Relaxed structures: C2/m NbAs2(001) on Fd-3m LaRh2(111)

5 cells of NbAs2(001) on 3 of LaRh2(111), with [1-50] along [1-21]; the film is strained by −0.2% and −4.9% in the plane and +1.8% along its normal. The learned potential PET-MAD placed the film on the substrate, for up to three pairs of terminations. DFT then relaxed up to 6 Å on each side of the interface, with the rest of the substrate held and the rest of the film rigid, and the same atoms of each slab alone.

The interface (40 As, 18 La, 20 Nb and 36 Rh atoms), relaxed in r2SCAN+rVV10:
114
Lattice="0 9.3423 0 -8.0907 -4.6712 0 0 0 40.32" pbc="T T F"
Rh -5.387 0.001 7.159
Rh -8.084 4.672 7.159
Rh -2.69 4.672 7.159
La -5.394 3.104 7.386
La 0 3.104 7.386
La -2.697 7.775 7.386
Rh -5.395 -1.579 9.189
Rh -6.756 0.78 9.194
Rh -4.029 0.775 9.197
Rh -1.362 0.78 9.194
Rh -2.698 3.092 9.189
Rh -6.726 5.446 9.197
Rh -1.332 5.446 9.197
Rh -4.059 5.451 9.194
Rh -0.001 7.764 9.189
La -5.396 3.107 10.789
La -0.002 3.107 10.789
La -2.699 7.778 10.789
Rh -8.089 1.551 11.399
Rh -2.696 1.551 11.399
Rh -5.393 6.222 11.399
La -5.396 -0.006 11.928
La -2.699 4.665 11.928
La -0.002 9.336 11.928
Rh -6.742 -2.336 13.601
Rh -4.045 -2.336 13.601
Rh -2.697 0 13.601
Rh -6.742 2.336 13.601
Rh -4.045 2.336 13.601
Rh -1.349 2.336 13.601
Rh -5.394 4.671 13.601
Rh 0 4.671 13.601
Rh -1.349 7.007 13.601
La -2.725 4.647 15.066
La -5.397 -0.006 15.23
La -0.001 9.339 15.224
Rh -8.067 -1.503 15.793
Rh -5.356 3.138 15.817
Rh -2.636 7.762 15.799
La -2.71 1.527 16.343
La -5.41 6.209 16.35
La -0.008 6.207 16.357
Rh -4.095 -0.843 17.894
Rh -0.052 1.524 17.867
Rh -1.475 3.852 17.907
Rh -2.764 6.114 17.899
Rh -5.372 1.528 17.993
Rh -6.744 3.903 18.037
Rh -4.071 3.874 18.085
Rh -6.855 -0.83 18.203
Rh -1.444 8.491 18.188
La -5.501 -3.094 19.736
La -2.739 1.475 19.724
La -7.775 1.746 19.669
As -5.291 -0.099 19.964
As -0.048 0.154 19.968
As -2.52 7.141 20.042
As -0.471 3.607 20.059
As -5.135 3.276 20.223
Nb -2.102 5.02 21.916
Nb -3.794 -1.431 22.074
Nb -5.322 1.321 22.117
Nb -0.445 2.106 22.079
Nb -6.915 4.085 22.118
As -2.993 2.592 22.621
As -4.648 5.462 22.622
As -6.317 -1.156 22.691
As -1.474 -0.21 22.695
As -7.921 1.664 22.694
As -0.802 3.921 24.051
As -2.409 6.702 24.053
As -7.247 -3.568 24.181
As -4.025 0.196 24.176
As -5.653 2.975 24.21
Nb -3.358 4.3 24.716
Nb -4.956 -2.236 24.765
Nb -6.599 0.569 24.757
Nb -1.728 1.514 24.767
Nb -0.12 8.031 24.759
As -6.527 -1.277 26.679
As -1.673 -0.343 26.679
As -3.291 2.46 26.679
As -4.909 5.263 26.679
As -0.054 6.197 26.679
As -3.764 -1.516 27.041
As -5.382 1.287 27.041
As -0.528 2.221 27.041
As -7 4.089 27.041
As -2.146 5.024 27.041
Nb -5.311 -0.553 28.95
Nb -0.457 0.382 28.95
Nb -6.929 2.25 28.95
Nb -2.075 3.184 28.95
Nb -3.693 5.987 28.95
As -6.253 -2.965 29.576
As -7.871 -0.162 29.576
As -3.017 0.772 29.576
As -4.635 3.575 29.576
As -1.399 7.311 29.576
As -4.049 -1.698 31.101
As -5.668 1.104 31.101
As -0.813 2.039 31.101
As -7.286 3.907 31.101
As -2.431 4.841 31.101
Nb -6.625 -1.315 31.693
Nb -1.771 -0.38 31.693
Nb -3.389 2.422 31.693
Nb -5.007 5.225 31.693
Nb -0.153 6.159 31.693
As -7.135 -3.473 33.151
As -3.899 0.264 33.151
As -5.517 3.067 33.151
As -0.662 4.001 33.151
As -2.281 6.804 33.151

The strained slab of C2/m NbAs2(001) alone (40 As and 20 Nb atoms), relaxed in r2SCAN+rVV10:
60
Lattice="0 9.3423 0 -8.0907 -4.6712 0 0 0 25.92" pbc="T T F"
As -0.354 3.974 6.53
As -2.17 7.051 6.517
As -5.411 -0.395 6.646
As -0.379 0.195 6.661
As -4.94 3.371 6.799
Nb -2.001 5.09 8.172
Nb -3.732 -1.556 8.281
Nb -0.519 2.235 8.275
Nb -5.272 1.404 8.377
Nb -6.821 4.098 8.374
As -6.366 -1.173 8.927
As -7.848 1.715 8.909
As -3.007 2.681 8.869
As -4.596 5.437 8.914
As -1.512 -0.235 8.951
As -7.232 -3.515 10.401
As -3.983 0.203 10.398
As -0.781 3.962 10.363
As -2.365 6.71 10.372
As -5.635 2.991 10.53
Nb -4.927 -2.199 11.034
Nb -6.569 0.588 11.015
Nb -1.696 1.535 11.034
Nb -3.338 4.318 11.011
Nb -0.092 8.067 11.013
As -6.494 -1.252 12.943
As -1.639 -0.318 12.943
As -3.257 2.485 12.943
As -4.875 5.288 12.943
As -0.021 6.222 12.943
As -3.731 -1.491 13.305
As -5.349 1.312 13.305
As -0.494 2.246 13.305
As -6.967 4.114 13.305
As -2.113 5.049 13.305
Nb -5.278 -0.527 15.213
Nb -0.424 0.407 15.213
Nb -6.896 2.275 15.213
Nb -2.042 3.209 15.213
Nb -3.66 6.012 15.213
As -6.22 -2.94 15.84
As -7.838 -0.137 15.84
As -2.984 0.797 15.84
As -4.602 3.6 15.84
As -1.365 7.337 15.84
As -4.016 -1.673 17.364
As -5.634 1.129 17.364
As -0.78 2.064 17.364
As -7.252 3.932 17.364
As -2.398 4.867 17.364
Nb -6.592 -1.289 17.957
Nb -1.737 -0.355 17.957
Nb -3.356 2.448 17.957
Nb -4.974 5.25 17.957
Nb -0.119 6.185 17.957
As -7.102 -3.448 19.415
As -3.865 0.289 19.415
As -5.484 3.092 19.415
As -0.629 4.026 19.415
As -2.247 6.829 19.415

The interface (40 As, 18 La, 20 Nb and 36 Rh atoms), relaxed in r2SCAN+rVV10:
114
Lattice="0 9.3423 0 -8.0907 -4.6712 0 0 0 40.32" pbc="T T F"
La -8.082 -1.549 6.913
La -2.688 -1.549 6.913
La -5.385 3.122 6.913
Rh -5.388 -1.535 8.364
Rh -6.714 0.768 8.365
Rh -4.057 0.762 8.358
Rh -1.32 0.768 8.365
Rh -8.085 3.136 8.364
Rh -2.691 3.136 8.364
Rh -6.754 5.433 8.358
Rh -4.017 5.439 8.365
Rh -1.36 5.433 8.358
La -5.394 3.112 10.11
La -0.001 3.112 10.11
La -2.698 7.784 10.11
Rh -8.089 1.554 10.486
Rh -2.696 1.554 10.486
Rh -5.393 6.225 10.486
La -5.396 -0.001 11.107
La -0.003 -0.001 11.107
La -2.699 4.67 11.107
Rh -6.742 -2.336 12.746
Rh -4.045 -2.336 12.746
Rh -2.697 0 12.746
Rh -6.742 2.336 12.746
Rh -4.045 2.336 12.746
Rh -1.349 2.336 12.746
Rh -5.394 4.671 12.746
Rh 0 4.671 12.746
Rh -1.349 7.007 12.746
La -0.105 0.04 14.416
La -5.287 0.061 14.429
La -2.716 4.56 14.415
Rh -5.441 3.107 14.873
Rh -2.719 7.735 14.877
Rh -8.053 -1.538 15.01
La -5.432 -3.108 15.553
La -0.028 6.18 15.555
La -2.621 1.597 16.244
Rh -4.049 -0.831 17.036
Rh -5.465 1.583 17.041
Rh -4.05 3.884 17.001
Rh -6.704 3.99 17.038
Rh -1.357 8.548 17.014
Rh -2.617 6.223 17.066
Rh -1.189 4.019 17.244
Rh -7.901 -3.028 17.255
Rh -6.649 -0.728 17.882
La -7.592 1.921 19.002
La -4.847 6.47 19
Rh -4.483 0.526 19.272
Rh -2.976 4.52 19.268
Rh -0.265 9.185 19.264
La -0.924 2.589 19.87
As -2.492 -0.378 20.181
As -4.266 2.699 20.193
As -6.356 -0.554 20.366
As -6.732 4.976 20.876
As -1.751 5.706 20.864
Nb -3.066 1.345 22.229
Nb -1.383 7.905 22.248
Nb -4.636 4.195 22.252
Nb -6.295 -2.319 22.365
Nb -7.864 0.384 22.365
As -0.517 1.04 22.919
As -6.905 2.819 22.913
As -2.054 3.705 22.927
As -3.708 6.625 22.906
As -5.259 0.074 23.026
As -2.708 -0.333 24.347
As -4.335 2.489 24.352
As -5.935 5.272 24.397
As -1.101 6.238 24.399
As -7.576 -1.261 24.458
Nb -5.007 -1.658 25.047
Nb -6.633 1.159 25.045
Nb -3.383 4.902 25.004
Nb -0.139 8.63 25.004
Nb -1.79 2.077 25.06
As -5.061 0.178 26.953
As -0.206 1.112 26.953
As -6.679 2.981 26.953
As -1.825 3.915 26.953
As -3.443 6.718 26.953
As -6.235 -2.334 27.315
As -7.853 0.469 27.315
As -2.999 1.403 27.315
As -4.617 4.206 27.315
As -1.381 7.943 27.315
Nb -6.296 -0.512 29.224
Nb -1.442 0.422 29.224
Nb -7.914 2.29 29.224
Nb -3.06 3.225 29.224
Nb -4.678 6.027 29.224
As -3.736 -0.903 29.85
As -5.354 1.9 29.85
As -0.499 2.834 29.85
As -6.972 4.702 29.85
As -2.118 5.637 29.85
As -5.935 -2.178 31.375
As -7.553 0.625 31.375
As -2.699 1.559 31.375
As -4.317 4.362 31.375
As -1.08 8.098 31.375
Nb -4.979 0.244 31.968
Nb -0.125 1.179 31.968
Nb -6.597 3.047 31.968
Nb -1.743 3.981 31.968
Nb -3.361 6.784 31.968
As -7.71 -1.327 33.425
As -2.855 -0.393 33.425
As -4.473 2.41 33.425
As -6.091 5.212 33.425
As -1.237 6.147 33.425

The interface (40 As, 18 La, 20 Nb and 36 Rh atoms), relaxed in r2SCAN+rVV10:
114
Lattice="0 9.3423 0 -8.0907 -4.6712 0 0 0 40.32" pbc="T T F"
La -8.082 -1.549 6.944
La -2.688 -1.549 6.944
La -5.385 3.122 6.944
Rh -5.388 -1.535 8.395
Rh -6.714 0.768 8.396
Rh -4.057 0.762 8.389
Rh -1.32 0.768 8.396
Rh -8.085 3.136 8.395
Rh -2.691 3.136 8.395
Rh -6.754 5.433 8.389
Rh -4.017 5.439 8.396
Rh -1.36 5.433 8.389
La -5.394 3.112 10.141
La -0.001 3.112 10.141
La -2.698 7.784 10.141
Rh -8.089 1.554 10.517
Rh -2.696 1.554 10.517
Rh -5.393 6.225 10.517
La -5.396 -0.001 11.138
La -0.003 -0.001 11.138
La -2.699 4.67 11.138
Rh -6.742 -2.336 12.777
Rh -4.045 -2.336 12.777
Rh -2.697 0 12.777
Rh -6.742 2.336 12.777
Rh -4.045 2.336 12.777
Rh -1.349 2.336 12.777
Rh -5.394 4.671 12.777
Rh 0 4.671 12.777
Rh -1.349 7.007 12.777
La -8.065 -4.652 14.439
La -5.387 0.013 14.43
La -2.688 4.675 14.435
Rh -2.68 -1.543 14.953
Rh -5.423 3.109 14.985
Rh -0.033 3.103 14.984
La -8.07 1.561 15.528
La -2.678 1.577 15.528
La -5.37 6.24 15.524
Rh -6.684 -0.737 17.052
Rh -1.292 -0.737 17.11
Rh -3.986 3.917 17.065
Rh -8.036 -3.078 17.218
Rh -3.929 -0.768 17.2
Rh -5.305 1.568 17.194
Rh -6.69 3.892 17.239
Rh -1.294 3.941 17.223
Rh -2.62 6.311 17.174
La -5.448 -3.145 18.831
La -7.95 1.54 18.846
La -2.631 1.678 18.848
Rh -5.268 -0.277 19.295
Rh -2.874 4.942 19.294
Rh -0.067 -0.036 19.392
As -7.12 -0.602 20.946
As -4.092 3.478 20.922
Nb -3.193 -1.84 21.11
Nb -8.089 -2.957 21.256
Nb -4.952 1.019 21.34
Nb -6.612 3.807 21.253
Nb -1.599 4.548 21.333
As -0.67 6.988 21.746
As -2.368 0.604 21.761
As -5.477 6.176 21.877
As -4.518 -0.765 23.236
As -2.916 5.808 23.238
As -6.12 2.111 23.387
As -1.233 2.982 23.376
As -7.758 4.859 23.387
Nb -1.968 8.202 23.843
Nb -6.789 -2.078 23.892
Nb -5.189 4.499 23.893
Nb -0.325 5.471 23.947
Nb -3.512 1.645 23.952
As -6.856 -0.232 25.815
As -2.019 0.676 25.825
As -3.624 3.515 25.815
As -5.269 6.298 25.813
As -0.418 7.25 25.822
As -8.008 -2.75 26.186
As -3.153 -1.816 26.186
As -4.771 0.987 26.186
As -6.39 3.789 26.186
As -1.535 4.724 26.186
Nb -8.083 -0.94 28.103
Nb -3.228 -0.006 28.103
Nb -4.846 2.797 28.103
Nb -6.465 5.599 28.103
Nb -1.61 6.533 28.103
As -5.521 -1.327 28.708
As -7.139 1.476 28.708
As -2.284 2.41 28.708
As -3.902 5.213 28.708
As -0.666 8.949 28.708
As -7.739 -2.613 30.238
As -4.502 1.124 30.238
As -6.12 3.927 30.238
As -1.266 4.861 30.238
As -2.884 7.664 30.238
Nb -6.798 -0.199 30.812
Nb -1.944 0.736 30.812
Nb -3.562 3.538 30.812
Nb -5.18 6.341 30.812
Nb -0.326 7.275 30.812
As -5.281 -1.19 32.819
As -6.899 1.613 32.819
As -2.044 2.547 32.819
As -3.663 5.35 32.819
As -0.426 9.087 32.819
As -7.614 -0.671 33.312
As -2.76 0.263 33.312
As -4.378 3.066 33.312
As -5.996 5.869 33.312
As -1.142 6.803 33.312

The strained slab of C2/m NbAs2(001) alone (40 As and 20 Nb atoms), relaxed in r2SCAN+rVV10:
60
Lattice="0 9.3423 0 -8.0907 -4.6712 0 0 0 25.6" pbc="T T F"
As -7.823 -0.788 6.894
As -2.968 0.158 6.886
As -4.58 2.942 6.885
As -6.193 5.736 6.891
As -1.359 6.699 6.891
Nb -4.009 -2.299 7.237
Nb -5.626 0.496 7.239
Nb -0.765 1.435 7.236
Nb -7.245 3.301 7.239
Nb -2.386 4.237 7.237
As -7.709 -4.434 9.146
As -4.472 -0.697 9.147
As -6.09 2.105 9.145
As -1.236 3.039 9.145
As -2.855 5.842 9.144
Nb -6.689 -1.986 9.312
Nb -1.835 -1.053 9.313
Nb -3.453 1.75 9.315
Nb -5.071 4.553 9.314
Nb -0.216 5.487 9.312
As -5.229 -3.007 11.282
As -6.848 -0.204 11.281
As -1.993 0.73 11.282
As -3.611 3.533 11.282
As -0.375 7.269 11.282
As -7.966 -2.711 11.66
As -3.112 -1.777 11.66
As -4.73 1.026 11.66
As -6.348 3.828 11.66
As -1.494 4.763 11.66
Nb -6.423 -3.704 13.578
Nb -8.041 -0.901 13.578
Nb -3.187 0.033 13.578
Nb -4.805 2.835 13.578
Nb -1.569 6.572 13.578
As -5.479 -1.288 14.183
As -0.625 -0.354 14.183
As -7.097 1.514 14.183
As -2.243 2.449 14.183
As -3.861 5.252 14.183
As -7.697 -2.574 15.713
As -2.843 -1.639 15.713
As -4.461 1.163 15.713
As -6.079 3.966 15.713
As -1.225 4.9 15.713
Nb -5.139 -2.962 16.286
Nb -6.757 -0.16 16.286
Nb -1.903 0.775 16.286
Nb -3.521 3.577 16.286
Nb -0.284 7.314 16.286
As -5.239 -1.151 18.293
As -0.385 -0.217 18.293
As -6.857 1.652 18.293
As -2.003 2.586 18.293
As -3.621 5.389 18.293
As -5.955 -3.435 18.787
As -7.573 -0.632 18.787
As -2.718 0.302 18.787
As -4.337 3.105 18.787
As -1.1 6.842 18.787
